Relaxed structures from a DFT study of HCHO adsorbed on Co(0001)

They can include metastable forms and reference structures, such as a clean host or a free molecule. Learned potentials proposed many of the starting structures, and made any amorphous part.

A slab (CCo64H2O, net moment 103.6 μB), relaxed in rev-vdW-DF2 with the first 32 atoms held:
68
Lattice="9.913 0 0 -4.9565 8.5849 0 0 0 22.5" pbc="T T F"
Co 0 1.431 6
Co 2.478 1.431 6
Co 4.957 1.431 6
Co 7.435 1.431 6
Co -1.239 3.577 6
Co 1.239 3.577 6
Co 3.717 3.577 6
Co 6.196 3.577 6
Co -2.478 5.723 6
Co 0 5.723 6
Co 2.478 5.723 6
Co 4.957 5.723 6
Co -3.717 7.87 6
Co -1.239 7.87 6
Co 1.239 7.87 6
Co 3.717 7.87 6
Co 1.239 0.715 8.001
Co 3.717 0.715 8.001
Co 6.196 0.715 8.001
Co 8.674 0.715 8.001
Co 0 2.862 8.001
Co 2.478 2.862 8.001
Co 4.957 2.862 8.001
Co 7.435 2.862 8.001
Co -1.239 5.008 8.001
Co 1.239 5.008 8.001
Co 3.717 5.008 8.001
Co 6.196 5.008 8.001
Co -2.478 7.154 8.001
Co 0 7.154 8.001
Co 2.478 7.154 8.001
Co 4.957 7.154 8.001
Co 0.015 1.423 10.045
Co 2.475 1.42 10.05
Co 4.96 1.43 10.038
Co 7.441 1.429 10.037
Co -1.232 3.572 10.032
Co 1.247 3.574 10.029
Co 3.724 3.574 10.029
Co 6.199 3.574 10.035
Co -2.473 5.722 10.036
Co 0.009 5.72 10.032
Co 2.487 5.721 10.033
Co 4.966 5.731 10.043
Co -1.233 7.865 10.039
Co 1.249 7.87 10.027
Co 3.735 7.862 10.048
Co -3.711 7.864 10.08
Co 3.741 0.725 11.974
Co 6.193 0.715 11.974
Co 8.645 0.743 11.96
Co 0.009 2.872 11.966
Co 2.479 2.864 11.967
Co 4.953 2.868 11.976
Co 7.436 2.871 11.977
Co -1.221 4.998 11.97
Co 1.248 5.001 11.97
Co 3.72 5.007 11.97
Co 6.204 4.992 11.966
Co -2.412 7.137 12.021
Co 0.031 7.146 11.966
Co 2.467 7.148 11.967
Co 1.249 0.713 12.081
Co 4.917 7.134 12.061
O -4.399 8.225 13.649
C -3.039 8.16 13.688
H -2.622 7.082 13.803
H 2.394 0.231 14.432

A slab (CCo64H2O, net moment 103.9 μB), relaxed in rev-vdW-DF2 with the first 32 atoms held:
68
Lattice="9.913 0 0 -4.9565 8.5849 0 0 0 22.5" pbc="T T F"
Co 0 1.431 6
Co 2.478 1.431 6
Co 4.957 1.431 6
Co 7.435 1.431 6
Co -1.239 3.577 6
Co 1.239 3.577 6
Co 3.717 3.577 6
Co 6.196 3.577 6
Co -2.478 5.723 6
Co 0 5.723 6
Co 2.478 5.723 6
Co 4.957 5.723 6
Co -3.717 7.87 6
Co -1.239 7.87 6
Co 1.239 7.87 6
Co 3.717 7.87 6
Co 1.239 0.715 8.001
Co 3.717 0.715 8.001
Co 6.196 0.715 8.001
Co 8.674 0.715 8.001
Co 0 2.862 8.001
Co 2.478 2.862 8.001
Co 4.957 2.862 8.001
Co 7.435 2.862 8.001
Co -1.239 5.008 8.001
Co 1.239 5.008 8.001
Co 3.717 5.008 8.001
Co 6.196 5.008 8.001
Co -2.478 7.154 8.001
Co 0 7.154 8.001
Co 2.478 7.154 8.001
Co 4.957 7.154 8.001
Co 0.007 1.425 10.035
Co 2.485 1.425 10.034
Co 4.965 1.423 10.029
Co 7.442 1.425 10.032
Co -1.232 3.57 10.035
Co 1.244 3.569 10.034
Co 3.725 3.586 10.046
Co 6.205 3.582 10.045
Co -2.477 5.713 10.049
Co 0.006 5.718 10.036
Co 2.497 5.712 10.045
Co -3.718 7.858 10.05
Co -1.23 7.866 10.033
Co 1.245 7.866 10.031
Co 3.734 7.858 10.047
Co 4.963 5.716 10.062
Co 1.244 0.718 11.975
Co 3.72 0.715 11.976
Co 6.203 0.713 11.976
Co 8.676 0.717 11.972
Co 4.959 2.817 11.955
Co 0.004 2.855 11.979
Co 2.478 2.853 11.971
Co 7.445 2.852 11.973
Co -1.227 4.999 11.976
Co 1.236 5 11.97
Co 6.248 4.969 12.045
Co 0.007 7.147 11.977
Co -2.434 7.171 11.965
Co 2.446 7.167 11.958
Co 4.954 7.206 12.044
Co 3.667 4.974 12.075
O 5.068 5.779 13.453
C 3.98 5.141 14.013
H 4.227 4.205 14.53
H 3.29 5.81 14.541

A slab (CCo64H2O, net moment 103.5 μB), relaxed in rev-vdW-DF2 with the first 32 atoms held:
68
Lattice="9.913 0 0 -4.9565 8.5849 0 0 0 22.5" pbc="T T F"
Co 0 1.431 6
Co 2.478 1.431 6
Co 4.957 1.431 6
Co 7.435 1.431 6
Co -1.239 3.577 6
Co 1.239 3.577 6
Co 3.717 3.577 6
Co 6.196 3.577 6
Co -2.478 5.723 6
Co 0 5.723 6
Co 2.478 5.723 6
Co 4.957 5.723 6
Co -3.717 7.87 6
Co -1.239 7.87 6
Co 1.239 7.87 6
Co 3.717 7.87 6
Co 1.239 0.715 8.001
Co 3.717 0.715 8.001
Co 6.196 0.715 8.001
Co 8.674 0.715 8.001
Co 0 2.862 8.001
Co 2.478 2.862 8.001
Co 4.957 2.862 8.001
Co 7.435 2.862 8.001
Co -1.239 5.008 8.001
Co 1.239 5.008 8.001
Co 3.717 5.008 8.001
Co 6.196 5.008 8.001
Co -2.478 7.154 8.001
Co 0 7.154 8.001
Co 2.478 7.154 8.001
Co 4.957 7.154 8.001
Co 0.007 1.424 10.036
Co 2.486 1.426 10.033
Co 4.964 1.425 10.035
Co 7.442 1.421 10.032
Co -1.231 3.576 10.037
Co 1.249 3.572 10.034
Co 3.726 3.572 10.034
Co 6.205 3.579 10.039
Co 0.004 5.712 10.044
Co 2.486 5.718 10.036
Co 4.971 5.714 10.046
Co -3.693 7.855 10.049
Co -1.247 7.854 10.048
Co 1.246 7.864 10.033
Co 3.728 7.865 10.035
Co -2.47 5.724 10.058
Co 1.239 0.73 11.964
Co 3.727 0.729 11.964
Co 6.201 0.714 11.975
Co 8.68 0.714 11.977
Co 7.44 2.823 11.955
Co 0.008 2.86 11.972
Co 2.486 2.866 11.975
Co 4.961 2.86 11.972
Co -1.221 4.984 12.019
Co 1.25 5.002 11.974
Co 3.72 5.003 11.973
Co 6.189 4.986 12.022
Co 2.484 7.148 11.976
Co 0.033 7.166 11.963
Co 4.936 7.168 11.965
Co -2.471 7.181 12.101
C -2.465 5.649 13.638
H -1.539 5.053 13.941
H 6.515 5.078 13.959
O -2.443 6.942 13.959

A slab (CCo64H2O, net moment 103.8 μB), relaxed in rev-vdW-DF2 with the first 32 atoms held:
68
Lattice="9.913 0 0 -4.9565 8.5849 0 0 0 22.5" pbc="T T F"
Co 0 1.431 6
Co 2.478 1.431 6
Co 4.957 1.431 6
Co 7.435 1.431 6
Co -1.239 3.577 6
Co 1.239 3.577 6
Co 3.717 3.577 6
Co 6.196 3.577 6
Co -2.478 5.723 6
Co 0 5.723 6
Co 2.478 5.723 6
Co 4.957 5.723 6
Co -3.717 7.87 6
Co -1.239 7.87 6
Co 1.239 7.87 6
Co 3.717 7.87 6
Co 1.239 0.715 8.001
Co 3.717 0.715 8.001
Co 6.196 0.715 8.001
Co 8.674 0.715 8.001
Co 0 2.862 8.001
Co 2.478 2.862 8.001
Co 4.957 2.862 8.001
Co 7.435 2.862 8.001
Co -1.239 5.008 8.001
Co 1.239 5.008 8.001
Co 3.717 5.008 8.001
Co 6.196 5.008 8.001
Co -2.478 7.154 8.001
Co 0 7.154 8.001
Co 2.478 7.154 8.001
Co 4.957 7.154 8.001
Co 4.966 1.428 10.031
Co 7.443 1.429 10.032
Co -1.227 3.568 10.04
Co 3.721 3.567 10.038
Co 6.205 3.574 10.035
Co -2.471 5.714 10.037
Co 0.004 5.717 10.03
Co 2.49 5.717 10.029
Co 4.965 5.716 10.037
Co -3.708 7.875 10.04
Co -1.234 7.862 10.028
Co 1.248 7.863 10.037
Co 3.729 7.863 10.028
Co 0.019 1.432 10.061
Co 2.478 1.431 10.062
Co 1.248 3.57 10.065
Co 3.76 0.693 11.957
Co 6.202 0.71 11.977
Co 8.645 0.696 11.955
Co -0.033 2.879 12.046
Co 2.524 2.878 12.047
Co 4.968 2.855 11.973
Co 7.436 2.856 11.974
Co -1.232 5.007 11.974
Co 1.245 5.05 11.961
Co 3.721 5.007 11.972
Co 6.2 4.998 11.979
Co -2.467 7.138 11.97
Co 4.958 7.14 11.972
Co 0.003 7.151 11.975
Co 2.488 7.15 11.973
Co 1.247 0.634 12.068
O 1.24 2.241 13.466
C 1.22 0.974 14.009
H 0.282 0.718 14.517
H 2.141 0.696 14.536

A slab (CCo64H2O, net moment 103.9 μB), relaxed in rev-vdW-DF2 with the first 32 atoms held:
68
Lattice="9.913 0 0 -4.9565 8.5849 0 0 0 22.5" pbc="T T F"
Co 0 1.431 6
Co 2.478 1.431 6
Co 4.957 1.431 6
Co 7.435 1.431 6
Co -1.239 3.577 6
Co 1.239 3.577 6
Co 3.717 3.577 6
Co 6.196 3.577 6
Co -2.478 5.723 6
Co 0 5.723 6
Co 2.478 5.723 6
Co 4.957 5.723 6
Co -3.717 7.87 6
Co -1.239 7.87 6
Co 1.239 7.87 6
Co 3.717 7.87 6
Co 1.239 0.715 8.001
Co 3.717 0.715 8.001
Co 6.196 0.715 8.001
Co 8.674 0.715 8.001
Co 0 2.862 8.001
Co 2.478 2.862 8.001
Co 4.957 2.862 8.001
Co 7.435 2.862 8.001
Co -1.239 5.008 8.001
Co 1.239 5.008 8.001
Co 3.717 5.008 8.001
Co 6.196 5.008 8.001
Co -2.478 7.154 8.001
Co 0 7.154 8.001
Co 2.478 7.154 8.001
Co 4.957 7.154 8.001
Co 0 1.42 10.045
Co 2.487 1.428 10.032
Co 4.974 1.422 10.047
Co -1.243 3.566 10.046
Co 1.25 3.574 10.029
Co 3.724 3.573 10.031
Co 6.215 3.566 10.045
Co -2.469 5.723 10.035
Co 0.009 5.721 10.034
Co 2.486 5.717 10.033
Co 4.964 5.72 10.036
Co -3.708 7.866 10.035
Co -1.23 7.866 10.035
Co 1.249 7.875 10.05
Co 3.727 7.873 10.049
Co 7.444 1.429 10.062
Co 1.253 0.711 11.973
Co 3.717 0.712 11.972
Co 6.149 0.691 12.044
Co 8.734 0.689 12.045
Co 0.04 2.881 11.955
Co 2.484 2.856 11.976
Co 4.93 2.883 11.958
Co -1.231 5.012 11.972
Co 1.241 5.006 11.976
Co 3.727 5.005 11.977
Co 6.201 5.013 11.971
Co 0.001 7.148 11.975
Co 2.486 7.106 11.965
Co 4.971 7.148 11.976
Co -2.47 7.154 11.979
Co 7.439 2.921 12.076
O 7.443 1.301 13.453
C 7.454 2.563 14.013
H -1.525 2.814 14.53
H 6.53 2.825 14.543
